Relaxed surfaces of GdNi2Sn (Pmma)

Miller indices refer to the conventional cell with roughly a = 5.2 Å, b = 4.1 Å, c = 7.0 Å. A slab's termination, or an adsorbate's site, needn't be the most stable one. Unless it was free, the lattice is the bulk crystal's, which may come from another functional.

A (010) slab (6 Gd, 12 Ni and 6 Sn atoms, net moment 43.9 μB), relaxed in r2SCAN:
24
Lattice="5.1785 0 0 0 6.9243 0 0 0 27.506" pbc="T T F"
Sn 0.116 6.922 7.529
Ni 2.705 6.922 7.978
Ni 4.148 0.797 9.711
Ni 1.258 6.122 9.71
Gd 1.53 1.867 9.8
Gd 3.876 5.053 9.8
Sn 4.044 2.356 11.712
Sn 1.362 4.566 11.713
Ni 2.703 6.923 11.745
Ni 0.114 6.923 11.767
Ni 3.997 0.834 13.754
Gd 1.408 1.874 13.753
Gd 3.997 5.05 13.753
Ni 1.408 6.09 13.753
Ni 2.703 0.001 15.739
Ni 0.114 0.001 15.761
Sn 3.951 2.359 15.793
Sn 1.454 4.568 15.794
Gd 1.287 1.871 17.706
Gd 4.119 5.057 17.706
Ni 3.847 0.802 17.796
Ni 1.559 6.127 17.795
Ni 0.116 0.002 19.528
Sn 2.705 0.002 19.978

A (010) slab with H added as an adsorbate (12 Gd, 1 H, 24 Ni and 12 Sn atoms, net moment 88.6 μB), relaxed in r2SCAN with the first 28 atoms held:
49
Lattice="5.1785 6.9243 0 -5.1785 6.9243 0 0 0 27.506" pbc="T T F"
Sn -5.063 6.922 6.279
Sn 0.116 6.922 6.279
Ni -2.473 6.922 6.728
Ni 2.705 6.922 6.728
Gd -1.302 5.053 8.55
Ni -3.921 6.122 8.46
Ni 1.258 6.122 8.46
Ni -1.031 7.721 8.461
Ni 4.148 7.721 8.461
Gd -3.649 8.791 8.55
Gd 1.53 8.791 8.55
Gd -1.302 11.977 8.55
Sn -1.135 2.356 10.462
Sn 1.362 4.566 10.463
Ni -5.065 6.923 10.517
Ni -2.476 6.923 10.495
Ni 0.114 6.923 10.517
Ni 2.703 6.923 10.495
Sn -1.135 9.28 10.462
Sn 1.362 11.49 10.463
Gd -1.181 5.05 12.503
Ni -3.77 6.09 12.503
Ni 1.408 6.09 12.503
Ni -1.181 7.759 12.504
Ni 3.997 7.759 12.504
Gd -3.77 8.798 12.503
Gd 1.408 8.798 12.503
Gd -1.181 11.975 12.503
Ni -5.068 6.916 14.509
Ni -2.475 6.916 14.504
Ni 0.114 6.925 14.514
Ni 2.704 6.927 14.486
Sn -1.225 9.272 14.545
Sn -1.236 2.37 14.551
Sn 1.431 4.572 14.553
Sn 1.485 11.503 14.552
Gd 1.284 1.827 16.431
Gd -1.082 11.989 16.412
Ni 1.554 6.164 16.543
Ni -1.315 7.708 16.545
Ni 3.832 7.739 16.549
Gd 1.282 8.831 16.481
Gd -1.015 5.055 16.559
Ni -3.534 6.052 16.621
H 0.774 12.366 17.846
Ni -5.043 6.88 18.306
Ni 0.16 6.995 18.309
Sn 2.737 6.938 18.735
Sn -2.405 7.198 18.803

A (010) slab with H added as an adsorbate (12 Gd, 1 H, 24 Ni and 12 Sn atoms, net moment 88.5 μB), relaxed in r2SCAN with the first 28 atoms held:
49
Lattice="5.1785 6.9243 0 -5.1785 6.9243 0 0 0 27.506" pbc="T T F"
Sn -5.063 6.922 6.279
Sn 0.116 6.922 6.279
Ni -2.473 6.922 6.728
Ni 2.705 6.922 6.728
Gd -1.302 5.053 8.55
Ni -3.921 6.122 8.46
Ni 1.258 6.122 8.46
Ni -1.031 7.721 8.461
Ni 4.148 7.721 8.461
Gd -3.649 8.791 8.55
Gd 1.53 8.791 8.55
Gd -1.302 11.977 8.55
Sn -1.135 2.356 10.462
Sn 1.362 4.566 10.463
Ni -5.065 6.923 10.517
Ni -2.476 6.923 10.495
Ni 0.114 6.923 10.517
Ni 2.703 6.923 10.495
Sn -1.135 9.28 10.462
Sn 1.362 11.49 10.463
Gd -1.181 5.05 12.503
Ni -3.77 6.09 12.503
Ni 1.408 6.09 12.503
Ni -1.181 7.759 12.504
Ni 3.997 7.759 12.504
Gd -3.77 8.798 12.503
Gd 1.408 8.798 12.503
Gd -1.181 11.975 12.503
Sn 1.466 4.559 14.461
Ni -5.061 6.921 14.513
Ni -2.484 6.926 14.488
Ni 0.097 6.882 14.526
Ni 2.698 6.89 14.54
Sn -1.236 9.287 14.55
Sn -1.218 2.341 14.556
Sn 1.452 11.501 14.579
Gd 1.299 8.656 16.412
Gd 1.281 2.023 16.548
Gd -1.065 5.056 16.499
Ni -3.643 6.221 16.543
Ni -1.383 7.733 16.535
Ni 3.918 7.689 16.549
Gd -1.024 11.945 16.553
Ni 1.582 5.783 16.661
H 1.161 4.445 17.403
Ni -5.037 6.986 18.323
Ni 0.15 7.024 18.263
Sn -2.458 6.982 18.739
Sn 2.737 7.054 18.75
